Relaxed structures from a DFT study of SiMe3Cl adsorbed on bare Mo(110)

They can include metastable forms and reference structures, such as a clean host or a free molecule. Learned potentials proposed many of the starting structures, and made any amorphous part.

A slab (C3ClH9Mo64Si), relaxed in r2SCAN+rVV10 with the first 32 atoms held:
78
Lattice="10.8912 0 0 -3.6304 10.2683 0 0 0 28" pbc="T T F"
Mo 0.908 1.284 5
Mo 3.63 1.284 5
Mo 6.353 1.284 5
Mo 9.076 1.284 5
Mo 0 3.851 5
Mo 2.723 3.851 5
Mo 5.446 3.851 5
Mo 8.168 3.851 5
Mo -0.908 6.418 5
Mo 1.815 6.418 5
Mo 4.538 6.418 5
Mo 7.261 6.418 5
Mo -1.815 8.985 5
Mo 0.908 8.985 5
Mo 3.63 8.985 5
Mo 6.353 8.985 5
Mo 0 0 7.223
Mo 2.723 0 7.223
Mo 5.446 0 7.223
Mo 8.168 0 7.223
Mo -0.908 2.567 7.223
Mo 1.815 2.567 7.223
Mo 4.538 2.567 7.223
Mo 7.261 2.567 7.223
Mo -1.815 5.134 7.223
Mo 0.908 5.134 7.223
Mo 3.63 5.134 7.223
Mo 6.353 5.134 7.223
Mo -2.723 7.701 7.223
Mo 0 7.701 7.223
Mo 2.723 7.701 7.223
Mo 5.446 7.701 7.223
Mo 6.355 1.283 9.448
Mo 8.168 3.85 9.448
Mo -0.909 6.419 9.447
Mo 0.908 8.984 9.449
Mo 0.91 1.286 9.459
Mo 3.632 1.284 9.455
Mo 9.076 1.283 9.456
Mo 2.722 3.85 9.455
Mo -0.001 3.852 9.453
Mo 5.435 3.858 9.46
Mo 1.826 6.41 9.46
Mo 4.537 6.416 9.455
Mo 7.262 6.416 9.455
Mo -1.816 8.985 9.456
Mo 3.628 8.985 9.456
Mo 6.352 8.983 9.46
Mo 5.446 0 11.589
Mo 8.168 0.007 11.591
Mo 1.807 2.554 11.592
Mo 4.549 2.552 11.566
Mo 7.263 2.566 11.588
Mo 9.973 2.566 11.584
Mo -1.816 5.134 11.586
Mo 0.891 5.136 11.566
Mo 6.372 5.137 11.572
Mo -2.716 7.704 11.591
Mo -0.002 7.703 11.586
Mo 2.719 7.718 11.574
Mo 5.457 7.716 11.578
Mo -0.906 10.257 11.584
Mo 7.26 10.267 11.593
Mo 3.626 5.135 11.675
H 1.396 2.639 14.165
Cl 3.861 5.266 14.307
H 0.445 5.481 14.426
H 2.975 2.136 14.816
C 2.053 2.673 15.047
C 0.867 5.503 15.437
Si 2.359 4.42 15.582
H 1.096 6.542 15.68
H 1.529 2.126 15.838
H 0.086 5.152 16.119
H 4.069 3.91 17.289
C 3.161 4.513 17.254
H 3.423 5.541 17.51
H 2.475 4.138 18.017

A slab (C3ClH9Mo64Si), relaxed in r2SCAN+rVV10 with the first 32 atoms held:
78
Lattice="10.8912 0 0 -3.6304 10.2683 0 0 0 28" pbc="T T F"
Mo 0.908 1.284 5
Mo 3.63 1.284 5
Mo 6.353 1.284 5
Mo 9.076 1.284 5
Mo 0 3.851 5
Mo 2.723 3.851 5
Mo 5.446 3.851 5
Mo 8.168 3.851 5
Mo -0.908 6.418 5
Mo 1.815 6.418 5
Mo 4.538 6.418 5
Mo 7.261 6.418 5
Mo -1.815 8.985 5
Mo 0.908 8.985 5
Mo 3.63 8.985 5
Mo 6.353 8.985 5
Mo 0 0 7.223
Mo 2.723 0 7.223
Mo 5.446 0 7.223
Mo 8.168 0 7.223
Mo -0.908 2.567 7.223
Mo 1.815 2.567 7.223
Mo 4.538 2.567 7.223
Mo 7.261 2.567 7.223
Mo -1.815 5.134 7.223
Mo 0.908 5.134 7.223
Mo 3.63 5.134 7.223
Mo 6.353 5.134 7.223
Mo -2.723 7.701 7.223
Mo 0 7.701 7.223
Mo 2.723 7.701 7.223
Mo 5.446 7.701 7.223
Mo 6.353 1.284 9.449
Mo 8.17 3.849 9.447
Mo -0.907 6.417 9.447
Mo 0.906 8.985 9.448
Mo 0.909 1.285 9.46
Mo 3.632 1.283 9.455
Mo 9.076 1.283 9.456
Mo -0.001 3.852 9.455
Mo 2.724 3.853 9.455
Mo 5.435 3.857 9.459
Mo 1.826 6.41 9.46
Mo 4.539 6.419 9.455
Mo 7.261 6.417 9.453
Mo -1.815 8.985 9.456
Mo 3.629 8.984 9.456
Mo 6.35 8.981 9.459
Mo 0.001 0.002 11.593
Mo 5.445 0 11.589
Mo 8.166 0.012 11.584
Mo 1.804 2.552 11.578
Mo 4.541 2.55 11.574
Mo 7.263 2.565 11.587
Mo 9.977 2.564 11.591
Mo -1.815 5.134 11.587
Mo 0.888 5.131 11.572
Mo 6.37 5.129 11.564
Mo -2.711 7.702 11.582
Mo -0.002 7.702 11.588
Mo 2.711 7.716 11.566
Mo 5.454 7.714 11.597
Mo -0.907 10.261 11.591
Mo 3.635 5.131 11.674
H 5.975 7.495 14.097
Cl 3.387 5.015 14.307
H 6.764 4.622 14.478
H 4.413 8.111 14.702
C 5.306 7.542 14.971
C 6.347 4.677 15.49
Si 4.908 5.837 15.575
H 5.849 8.103 15.738
H 6.067 3.666 15.79
H 7.146 5.025 16.151
C 4.081 5.847 17.237
H 3.203 6.495 17.235
H 3.766 4.844 17.528
H 4.775 6.219 17.996

A slab (C3ClH9Mo64Si), relaxed in r2SCAN+rVV10 with the first 32 atoms held:
78
Lattice="10.8912 0 0 -3.6304 10.2683 0 0 0 28" pbc="T T F"
Mo 0.908 1.284 5
Mo 3.63 1.284 5
Mo 6.353 1.284 5
Mo 9.076 1.284 5
Mo 0 3.851 5
Mo 2.723 3.851 5
Mo 5.446 3.851 5
Mo 8.168 3.851 5
Mo -0.908 6.418 5
Mo 1.815 6.418 5
Mo 4.538 6.418 5
Mo 7.261 6.418 5
Mo -1.815 8.985 5
Mo 0.908 8.985 5
Mo 3.63 8.985 5
Mo 6.353 8.985 5
Mo 0 0 7.223
Mo 2.723 0 7.223
Mo 5.446 0 7.223
Mo 8.168 0 7.223
Mo -0.908 2.567 7.223
Mo 1.815 2.567 7.223
Mo 4.538 2.567 7.223
Mo 7.261 2.567 7.223
Mo -1.815 5.134 7.223
Mo 0.908 5.134 7.223
Mo 3.63 5.134 7.223
Mo 6.353 5.134 7.223
Mo -2.723 7.701 7.223
Mo 0 7.701 7.223
Mo 2.723 7.701 7.223
Mo 5.446 7.701 7.223
Mo 0.909 1.281 9.447
Mo 2.723 3.85 9.449
Mo 4.536 6.418 9.449
Mo 6.353 8.985 9.449
Mo 3.63 1.285 9.454
Mo 6.354 1.285 9.455
Mo 9.065 1.291 9.46
Mo 0.001 3.849 9.454
Mo 5.456 3.843 9.46
Mo 8.169 3.851 9.454
Mo -0.91 6.415 9.458
Mo 1.815 6.418 9.457
Mo 7.258 6.418 9.454
Mo -1.814 8.984 9.456
Mo 0.91 8.987 9.46
Mo 3.633 8.984 9.456
Mo -0.892 2.567 11.569
Mo 1.817 2.566 11.585
Mo 4.52 2.564 11.573
Mo -1.807 5.147 11.586
Mo 0.915 5.136 11.587
Mo 3.628 5.135 11.588
Mo 6.345 5.148 11.568
Mo -2.725 7.71 11.586
Mo 0 7.701 11.595
Mo 2.723 7.693 11.591
Mo 5.445 7.7 11.589
Mo -3.628 10.265 11.584
Mo -0.915 10.265 11.591
Mo 1.803 10.252 11.577
Mo 4.542 10.25 11.574
Mo 7.263 2.566 11.675
Cl 7.049 2.394 14.304
H -1.571 5.18 14.278
H -0.375 2.413 14.351
H 7.76 5.529 15.047
C 8.722 5.033 15.187
C 10.09 2.26 15.349
H 9.922 1.189 15.48
Si 8.538 3.236 15.597
H -1.636 5.542 15.996
H -0.044 2.582 16.07
C 7.79 2.967 17.276
H 6.843 3.498 17.377
H 7.609 1.907 17.46
H 8.47 3.334 18.049

A slab (C3ClH9Mo64Si), relaxed in r2SCAN+rVV10 with the first 32 atoms held:
78
Lattice="10.8912 0 0 -3.6304 10.2683 0 0 0 28" pbc="T T F"
Mo 0.908 1.284 5
Mo 3.63 1.284 5
Mo 6.353 1.284 5
Mo 9.076 1.284 5
Mo 0 3.851 5
Mo 2.723 3.851 5
Mo 5.446 3.851 5
Mo 8.168 3.851 5
Mo -0.908 6.418 5
Mo 1.815 6.418 5
Mo 4.538 6.418 5
Mo 7.261 6.418 5
Mo -1.815 8.985 5
Mo 0.908 8.985 5
Mo 3.63 8.985 5
Mo 6.353 8.985 5
Mo 0 0 7.223
Mo 2.723 0 7.223
Mo 5.446 0 7.223
Mo 8.168 0 7.223
Mo -0.908 2.567 7.223
Mo 1.815 2.567 7.223
Mo 4.538 2.567 7.223
Mo 7.261 2.567 7.223
Mo -1.815 5.134 7.223
Mo 0.908 5.134 7.223
Mo 3.63 5.134 7.223
Mo 6.353 5.134 7.223
Mo -2.723 7.701 7.223
Mo 0 7.701 7.223
Mo 2.723 7.701 7.223
Mo 5.446 7.701 7.223
Mo 6.353 1.284 9.449
Mo 8.169 3.848 9.449
Mo -0.907 6.417 9.45
Mo 0.906 8.984 9.448
Mo 0.91 1.287 9.459
Mo 3.633 1.282 9.454
Mo 9.076 1.282 9.457
Mo -0.002 3.853 9.455
Mo 2.724 3.851 9.455
Mo 5.435 3.858 9.461
Mo 1.827 6.411 9.462
Mo 4.538 6.417 9.45
Mo 7.263 6.415 9.453
Mo -1.816 8.985 9.456
Mo 3.628 8.985 9.454
Mo 6.352 8.982 9.456
Mo 5.444 0.001 11.585
Mo 8.169 0.006 11.589
Mo 1.801 2.546 11.571
Mo 4.543 2.547 11.575
Mo 7.262 2.565 11.587
Mo 9.976 2.563 11.592
Mo 0.887 5.133 11.576
Mo 6.367 5.136 11.571
Mo 9.075 5.133 11.588
Mo -2.716 7.702 11.588
Mo -0.003 7.702 11.586
Mo 2.721 7.716 11.575
Mo 5.457 7.715 11.574
Mo -0.908 10.259 11.591
Mo 7.258 10.265 11.595
Mo 3.627 5.127 11.671
Cl 3.41 4.776 14.281
H 3.465 8.227 14.344
H 6.183 6.776 14.392
H 2.117 7.649 15.337
C 3.197 7.81 15.322
C 5.955 6.393 15.393
H 6.452 5.426 15.502
Si 4.132 6.251 15.665
H 6.392 7.088 16.117
H 3.442 8.568 16.072
C 3.707 5.497 17.308
H 4.204 4.534 17.438
H 2.631 5.345 17.407
H 4.033 6.158 18.116

A slab (C3ClH9Mo64Si), relaxed in r2SCAN+rVV10 with the first 32 atoms held:
78
Lattice="10.8912 0 0 -3.6304 10.2683 0 0 0 28" pbc="T T F"
Mo 0.908 1.284 5
Mo 3.63 1.284 5
Mo 6.353 1.284 5
Mo 9.076 1.284 5
Mo 0 3.851 5
Mo 2.723 3.851 5
Mo 5.446 3.851 5
Mo 8.168 3.851 5
Mo -0.908 6.418 5
Mo 1.815 6.418 5
Mo 4.538 6.418 5
Mo 7.261 6.418 5
Mo -1.815 8.985 5
Mo 0.908 8.985 5
Mo 3.63 8.985 5
Mo 6.353 8.985 5
Mo 0 0 7.223
Mo 2.723 0 7.223
Mo 5.446 0 7.223
Mo 8.168 0 7.223
Mo -0.908 2.567 7.223
Mo 1.815 2.567 7.223
Mo 4.538 2.567 7.223
Mo 7.261 2.567 7.223
Mo -1.815 5.134 7.223
Mo 0.908 5.134 7.223
Mo 3.63 5.134 7.223
Mo 6.353 5.134 7.223
Mo -2.723 7.701 7.223
Mo 0 7.701 7.223
Mo 2.723 7.701 7.223
Mo 5.446 7.701 7.223
Mo 0.906 1.281 9.447
Mo 6.346 1.288 9.446
Mo 8.155 3.831 9.413
Mo 0.925 8.998 9.429
Mo 3.629 1.281 9.455
Mo 9.086 1.277 9.451
Mo -0.006 3.854 9.46
Mo 2.719 3.851 9.457
Mo 5.438 3.854 9.456
Mo -0.917 6.421 9.454
Mo 1.818 6.417 9.46
Mo 4.543 6.424 9.454
Mo 7.273 6.402 9.452
Mo -1.823 8.984 9.488
Mo 3.632 8.987 9.457
Mo 6.372 8.976 9.471
Mo 9.971 2.599 11.543
Mo 4.497 10.267 11.549
Mo 2.732 0.019 11.589
Mo 1.818 2.57 11.577
Mo 4.554 2.568 11.588
Mo 7.25 2.573 11.567
Mo 0.984 5.094 11.598
Mo 3.627 5.145 11.603
Mo 6.363 5.138 11.575
Mo 9.063 5.131 11.588
Mo 0.052 7.697 11.589
Mo 2.718 7.695 11.592
Mo 5.449 7.683 11.586
Mo 1.807 10.266 11.582
Mo -2.739 7.768 11.726
Mo 7.266 10.242 11.726
H 9.895 0.963 13.306
Cl -1.219 6.601 13.504
Si -3.102 9.136 14.09
C 10.355 0.459 14.217
H 2.594 0.199 14.555
H 0.024 1.249 14.719
H 9.454 0.211 14.785
H 5.812 7.769 14.761
C -1.522 9.599 15.015
H 7.299 6.9 15.141
C 6.833 7.886 15.136
H -0.788 8.796 15.063
H -1.781 9.878 16.043
H 6.778 8.246 16.169

A slab (C3ClH9Mo64Si), relaxed in rev-vdW-DF2 with the first 32 atoms held:
78
Lattice="10.9054 0 0 -3.6351 10.2817 0 0 0 28.0364" pbc="T T F"
Mo 0.909 1.286 5.007
Mo 3.635 1.286 5.007
Mo 6.361 1.286 5.007
Mo 9.088 1.286 5.007
Mo 0 3.856 5.007
Mo 2.727 3.856 5.007
Mo 5.453 3.856 5.007
Mo 8.179 3.856 5.007
Mo -0.909 6.426 5.007
Mo 1.817 6.426 5.007
Mo 4.544 6.426 5.007
Mo 7.27 6.426 5.007
Mo -1.817 8.997 5.007
Mo 0.909 8.997 5.007
Mo 3.635 8.997 5.007
Mo 6.361 8.997 5.007
Mo 0 0 7.232
Mo 2.727 0 7.232
Mo 5.453 0 7.232
Mo 8.179 0 7.232
Mo -0.909 2.57 7.232
Mo 1.817 2.57 7.232
Mo 4.544 2.57 7.232
Mo 7.27 2.57 7.232
Mo -1.817 5.141 7.232
Mo 0.909 5.141 7.232
Mo 3.635 5.141 7.232
Mo 6.361 5.141 7.232
Mo -2.727 7.711 7.232
Mo 0 7.711 7.232
Mo 2.727 7.711 7.232
Mo 5.453 7.711 7.232
Mo 0.911 1.288 9.467
Mo 3.637 1.284 9.465
Mo 6.363 1.285 9.46
Mo 9.089 1.284 9.466
Mo -0.002 3.857 9.463
Mo 2.726 3.856 9.463
Mo 5.442 3.864 9.471
Mo 8.179 3.855 9.46
Mo -0.91 6.428 9.458
Mo 1.829 6.419 9.47
Mo 4.542 6.424 9.467
Mo 7.272 6.425 9.465
Mo -1.819 8.997 9.466
Mo 0.909 8.996 9.46
Mo 3.633 8.998 9.466
Mo 6.359 8.993 9.469
Mo 0 0.001 11.607
Mo 5.453 0 11.603
Mo 8.179 0.007 11.604
Mo 1.809 2.558 11.597
Mo 4.549 2.557 11.581
Mo 7.273 2.57 11.601
Mo 9.99 2.57 11.601
Mo -1.818 5.141 11.6
Mo 0.895 5.139 11.581
Mo 6.379 5.144 11.585
Mo -2.72 7.715 11.604
Mo -0.003 7.714 11.598
Mo 2.723 7.729 11.586
Mo 5.464 7.726 11.592
Mo -0.908 10.274 11.6
Mo 3.631 5.142 11.688
H 1.662 2.513 14.332
Cl 3.871 5.32 14.318
H 0.404 5.314 14.411
H 3.184 2.167 15.2
C 2.212 2.676 15.277
C 0.828 5.462 15.42
H 0.994 6.54 15.561
Si 2.394 4.488 15.661
H 1.627 2.187 16.074
H 0.068 5.126 16.144
C 3.178 4.787 17.329
H 4.138 4.258 17.418
H 3.356 5.858 17.497
H 2.511 4.422 18.126

A slab (C3ClH9Mo64Si), relaxed in vdW-DF2 with the first 32 atoms held:
78
Lattice="11.1831 0 0 -3.7277 10.5435 0 0 0 28.7504" pbc="T T F"
Mo 0.932 1.318 5.134
Mo 3.727 1.318 5.134
Mo 6.523 1.318 5.134
Mo 9.319 1.318 5.134
Mo 0 3.954 5.134
Mo 2.796 3.954 5.134
Mo 5.592 3.954 5.134
Mo 8.387 3.954 5.134
Mo -0.932 6.59 5.134
Mo 1.864 6.59 5.134
Mo 4.66 6.59 5.134
Mo 7.456 6.59 5.134
Mo -1.864 9.226 5.134
Mo 0.932 9.226 5.134
Mo 3.727 9.226 5.134
Mo 6.523 9.226 5.134
Mo 0 0 7.417
Mo 2.796 0 7.417
Mo 5.592 0 7.417
Mo 8.387 0 7.417
Mo -0.932 2.636 7.417
Mo 1.864 2.636 7.417
Mo 4.66 2.636 7.417
Mo 7.456 2.636 7.417
Mo -1.864 5.272 7.417
Mo 0.932 5.272 7.417
Mo 3.727 5.272 7.417
Mo 6.523 5.272 7.417
Mo -2.796 7.907 7.417
Mo 0 7.907 7.417
Mo 2.796 7.907 7.417
Mo 5.592 7.907 7.417
Mo 0.934 1.321 9.711
Mo 3.73 1.316 9.709
Mo 6.526 1.318 9.705
Mo 9.32 1.317 9.711
Mo -0.002 3.955 9.708
Mo 2.798 3.957 9.712
Mo 5.582 3.961 9.715
Mo 8.388 3.952 9.705
Mo -0.933 6.592 9.704
Mo 1.874 6.583 9.714
Mo 4.657 6.586 9.715
Mo 7.457 6.588 9.71
Mo -1.865 9.226 9.711
Mo 0.931 9.225 9.706
Mo 3.726 9.227 9.71
Mo 6.52 9.221 9.713
Mo 0.001 0.002 11.905
Mo 5.591 0 11.9
Mo 8.389 0.006 11.9
Mo 1.854 2.621 11.889
Mo 4.662 2.62 11.879
Mo 7.458 2.634 11.898
Mo 10.246 2.634 11.899
Mo -1.864 5.272 11.898
Mo 0.917 5.268 11.878
Mo 6.542 5.275 11.881
Mo -2.79 7.911 11.9
Mo -0.003 7.91 11.896
Mo 2.792 7.925 11.883
Mo 5.603 7.923 11.89
Mo -0.932 10.538 11.899
Mo 3.724 5.271 11.974
Cl 3.975 5.466 14.871
H 2.243 2.433 14.97
H 0.52 5.053 14.973
H 3.646 2.289 16.036
C 2.631 2.687 15.961
C 0.903 5.301 15.967
H 0.933 6.39 16.056
Si 2.592 4.538 16.268
H 2.006 2.177 16.702
H 0.187 4.916 16.701
C 3.289 4.993 17.955
H 4.299 4.599 18.085
H 3.325 6.076 18.089
H 2.657 4.574 18.744

A slab (C3ClH9Mo64Si), relaxed in rev-vdW-DF2 with the first 32 atoms held:
78
Lattice="10.9054 0 0 -3.6351 10.2817 0 0 0 28.0364" pbc="T T F"
Mo 0.909 1.286 5.007
Mo 3.635 1.286 5.007
Mo 6.361 1.286 5.007
Mo 9.088 1.286 5.007
Mo 0 3.856 5.007
Mo 2.727 3.856 5.007
Mo 5.453 3.856 5.007
Mo 8.179 3.856 5.007
Mo -0.909 6.426 5.007
Mo 1.817 6.426 5.007
Mo 4.544 6.426 5.007
Mo 7.27 6.426 5.007
Mo -1.817 8.997 5.007
Mo 0.909 8.997 5.007
Mo 3.635 8.997 5.007
Mo 6.361 8.997 5.007
Mo 0 0 7.232
Mo 2.727 0 7.232
Mo 5.453 0 7.232
Mo 8.179 0 7.232
Mo -0.909 2.57 7.232
Mo 1.817 2.57 7.232
Mo 4.544 2.57 7.232
Mo 7.27 2.57 7.232
Mo -1.817 5.141 7.232
Mo 0.909 5.141 7.232
Mo 3.635 5.141 7.232
Mo 6.361 5.141 7.232
Mo -2.727 7.711 7.232
Mo 0 7.711 7.232
Mo 2.727 7.711 7.232
Mo 5.453 7.711 7.232
Mo 9.091 1.299 9.44
Mo 1.805 6.42 9.442
Mo 0.904 1.283 9.469
Mo 3.635 1.288 9.458
Mo 6.36 1.292 9.468
Mo 2.727 3.846 9.467
Mo 0.001 3.854 9.458
Mo 5.447 3.862 9.468
Mo 8.169 3.862 9.47
Mo -0.905 6.426 9.466
Mo 4.549 6.436 9.478
Mo 7.267 6.425 9.458
Mo -1.819 8.995 9.465
Mo 0.912 8.99 9.465
Mo 3.64 8.994 9.466
Mo 6.353 9.004 9.477
Mo 0.007 0.01 11.592
Mo 5.394 0.021 11.562
Mo 8.153 0.012 11.633
Mo 7.296 2.536 11.56
Mo -0.907 2.566 11.604
Mo 1.788 2.579 11.593
Mo -1.8 5.144 11.57
Mo 0.914 5.139 11.601
Mo 3.612 5.136 11.594
Mo -2.723 7.725 11.599
Mo 0.016 7.712 11.601
Mo 2.704 7.728 11.629
Mo 5.526 7.677 11.623
Mo -0.919 10.273 11.599
Mo 4.526 2.567 11.72
Mo 6.357 5.158 11.726
Cl 4.212 8.589 13.55
H 4.715 1.595 13.606
H 7.316 5.266 13.623
Si 4.764 4.316 13.825
C 4.744 2.458 14.343
C 6.488 5.001 14.351
H 5.655 2.254 14.927
H 6.331 5.928 14.921
H 3.852 2.288 14.964
H 6.97 4.244 14.99
H 2.557 4.71 14.96
H 3.526 6.205 14.965
C 3.573 5.114 15.079
H 3.929 4.883 16.098

A slab (C3ClH9Mo64Si), relaxed in vdW-DF2 with the first 32 atoms held:
78
Lattice="11.1831 0 0 -3.7277 10.5435 0 0 0 28.7504" pbc="T T F"
Mo 0.932 1.318 5.134
Mo 3.727 1.318 5.134
Mo 6.523 1.318 5.134
Mo 9.319 1.318 5.134
Mo 0 3.954 5.134
Mo 2.796 3.954 5.134
Mo 5.592 3.954 5.134
Mo 8.387 3.954 5.134
Mo -0.932 6.59 5.134
Mo 1.864 6.59 5.134
Mo 4.66 6.59 5.134
Mo 7.456 6.59 5.134
Mo -1.864 9.226 5.134
Mo 0.932 9.226 5.134
Mo 3.727 9.226 5.134
Mo 6.523 9.226 5.134
Mo 0 0 7.417
Mo 2.796 0 7.417
Mo 5.592 0 7.417
Mo 8.387 0 7.417
Mo -0.932 2.636 7.417
Mo 1.864 2.636 7.417
Mo 4.66 2.636 7.417
Mo 7.456 2.636 7.417
Mo -1.864 5.272 7.417
Mo 0.932 5.272 7.417
Mo 3.727 5.272 7.417
Mo 6.523 5.272 7.417
Mo -2.796 7.907 7.417
Mo 0 7.907 7.417
Mo 2.796 7.907 7.417
Mo 5.592 7.907 7.417
Mo 0.927 1.316 9.712
Mo 3.73 1.315 9.698
Mo 6.522 1.319 9.707
Mo 9.319 1.332 9.692
Mo 0 3.954 9.705
Mo 2.793 3.953 9.71
Mo 5.585 3.96 9.721
Mo 8.387 3.956 9.704
Mo -0.931 6.59 9.708
Mo 1.859 6.581 9.698
Mo 4.654 6.606 9.72
Mo 7.456 6.586 9.7
Mo -1.867 9.222 9.707
Mo 0.933 9.222 9.709
Mo 3.731 9.223 9.724
Mo 6.515 9.229 9.726
Mo 0.016 0.011 11.882
Mo 8.353 0.036 11.935
Mo 5.515 0.062 11.878
Mo -0.931 2.636 11.903
Mo 1.829 2.639 11.879
Mo 7.485 2.597 11.873
Mo 3.72 5.222 11.945
Mo 0.931 5.262 11.89
Mo 6.521 5.267 11.926
Mo 9.31 5.273 11.879
Mo -2.794 7.92 11.899
Mo 0.021 7.909 11.894
Mo 2.759 7.917 11.918
Mo 5.675 7.859 11.913
Mo -0.929 10.538 11.9
Mo 4.669 2.662 11.958
Cl 4.345 8.791 13.932
Si 4.606 4.407 14.466
H 7.125 4.917 14.746
H 5.43 1.98 14.849
H 3.681 2.103 15.093
C 4.63 2.627 15.217
H 2.197 4.758 15.203
C 6.182 5.232 15.206
H 3.046 6.311 15.173
H 6.131 6.323 15.16
C 3.151 5.25 15.405
H 4.8 2.767 16.293
H 6.237 4.942 16.262
H 3.365 5.158 16.477
